Relaxed crystal structures

CaY2Al2 (Cmmm), relaxed in r2SCAN:
{"group": "Cmmm", "cell": {"a": 4.416, "b": 16.47, "c": 3.829}, "sites": [["Ca", "2a", 0, 0, 0], ["Al", "4i", 0, 0.2034, 0], ["Y", "4j", 0, 0.356, 0.5]]}

CaSc5Al4 (P4/mmm), relaxed in r2SCAN:
{"group": "P4/mmm", "cell": {"a": 3.381, "c": 19.019}, "sites": [["Ca", "1a", 0, 0, 0], ["Sc", "2h", 0.5, 0.5, 0.1461], ["Sc", "2h", 0.5, 0.5, 0.3237], ["Sc", "1d", 0.5, 0.5, 0.5], ["Al", "2g", 0, 0, 0.2346], ["Al", "2g", 0, 0, 0.4119]]}

CaY2Al2 (Pmmn), relaxed in r2SCAN:
{"group": "Pmmn", "origin": 2, "cell": {"a": 4.206, "b": 4.335, "c": 16.05}, "sites": [["Ca", "2a", 0.25, 0.25, 0.0768], ["Y", "2a", 0.25, 0.25, 0.7693], ["Y", "2b", 0.25, 0.75, 0.4243], ["Al", "2a", 0.25, 0.25, 0.2772], ["Al", "2b", 0.25, 0.75, 0.6241]]}

CaY2Al2 (Pmmn), no spin, relaxed in r2SCAN:
{"group": "Pmmn", "origin": 2, "cell": {"a": 4.171, "b": 4.369, "c": 16.088}, "sites": [["Ca", "2a", 0.25, 0.25, 0.077], ["Y", "2a", 0.25, 0.25, 0.7682], ["Y", "2b", 0.25, 0.75, 0.424], ["Al", "2a", 0.25, 0.25, 0.2776], ["Al", "2b", 0.25, 0.75, 0.6226]]}

Ca3Sc5Al4 (P4/mmm), relaxed in r2SCAN:
{"group": "P4/mmm", "cell": {"a": 3.44, "c": 25.063}, "sites": [["Ca", "1a", 0, 0, 0], ["Ca", "2h", 0.5, 0.5, 0.1284], ["Sc", "2g", 0, 0, 0.2376], ["Sc", "2g", 0, 0, 0.3693], ["Sc", "1b", 0, 0, 0.5], ["Al", "2h", 0.5, 0.5, 0.3033], ["Al", "2h", 0.5, 0.5, 0.4346]]}

Ca3Sc4Al5 (P4/mmm), relaxed in r2SCAN:
{"group": "P4/mmm", "cell": {"a": 3.487, "c": 23.185}, "sites": [["Ca", "1a", 0, 0, 0], ["Ca", "2h", 0.5, 0.5, 0.1352], ["Al", "2g", 0, 0, 0.2234], ["Al", "2g", 0, 0, 0.3604], ["Al", "1b", 0, 0, 0.5], ["Sc", "2h", 0.5, 0.5, 0.2908], ["Sc", "2h", 0.5, 0.5, 0.4304]]}

Li2CaSc3Al4 (P4/mmm), relaxed in r2SCAN:
{"group": "P4/mmm", "cell": {"a": 3.355, "c": 18.245}, "sites": [["Ca", "1a", 0, 0, 0], ["Li", "2h", 0.5, 0.5, 0.1364], ["Sc", "2h", 0.5, 0.5, 0.312], ["Sc", "1d", 0.5, 0.5, 0.5], ["Al", "2g", 0, 0, 0.2158], ["Al", "2g", 0, 0, 0.4066]]}

Ca3Sc4Al5 (P4/mmm), relaxed in PBEsol:
{"group": "P4/mmm", "cell": {"a": 3.452, "c": 22.937}, "sites": [["Ca", "1a", 0, 0, 0], ["Ca", "2h", 0.5, 0.5, 0.1334], ["Al", "2g", 0, 0, 0.2216], ["Al", "2g", 0, 0, 0.3597], ["Al", "1b", 0, 0, 0.5], ["Sc", "2h", 0.5, 0.5, 0.2897], ["Sc", "2h", 0.5, 0.5, 0.43]]}

Ca3Sc5Al4 (P4/mmm), relaxed in PBEsol:
{"group": "P4/mmm", "cell": {"a": 3.414, "c": 24.537}, "sites": [["Ca", "1a", 0, 0, 0], ["Ca", "2h", 0.5, 0.5, 0.1263], ["Sc", "2g", 0, 0, 0.2341], ["Sc", "2g", 0, 0, 0.3676], ["Sc", "1b", 0, 0, 0.5], ["Al", "2h", 0.5, 0.5, 0.3006], ["Al", "2h", 0.5, 0.5, 0.4337]]}

Ca3Y2Sc3Al4 (P4/mmm), relaxed in r2SCAN:
{"group": "P4/mmm", "cell": {"a": 3.519, "c": 25.505}, "sites": [["Ca", "1a", 0, 0, 0], ["Ca", "2h", 0.5, 0.5, 0.1241], ["Y", "2g", 0, 0, 0.2404], ["Sc", "2g", 0, 0, 0.3747], ["Sc", "1b", 0, 0, 0.5], ["Al", "2h", 0.5, 0.5, 0.3128], ["Al", "2h", 0.5, 0.5, 0.4372]]}

Ca3Y5Al4 (P4/mmm), relaxed in r2SCAN:
{"group": "P4/mmm", "cell": {"a": 3.636, "c": 26.075}, "sites": [["Ca", "1a", 0, 0, 0], ["Ca", "2h", 0.5, 0.5, 0.1169], ["Y", "2g", 0, 0, 0.2268], ["Y", "2g", 0, 0, 0.3636], ["Y", "1b", 0, 0, 0.5], ["Al", "2h", 0.5, 0.5, 0.2944], ["Al", "2h", 0.5, 0.5, 0.4319]]}
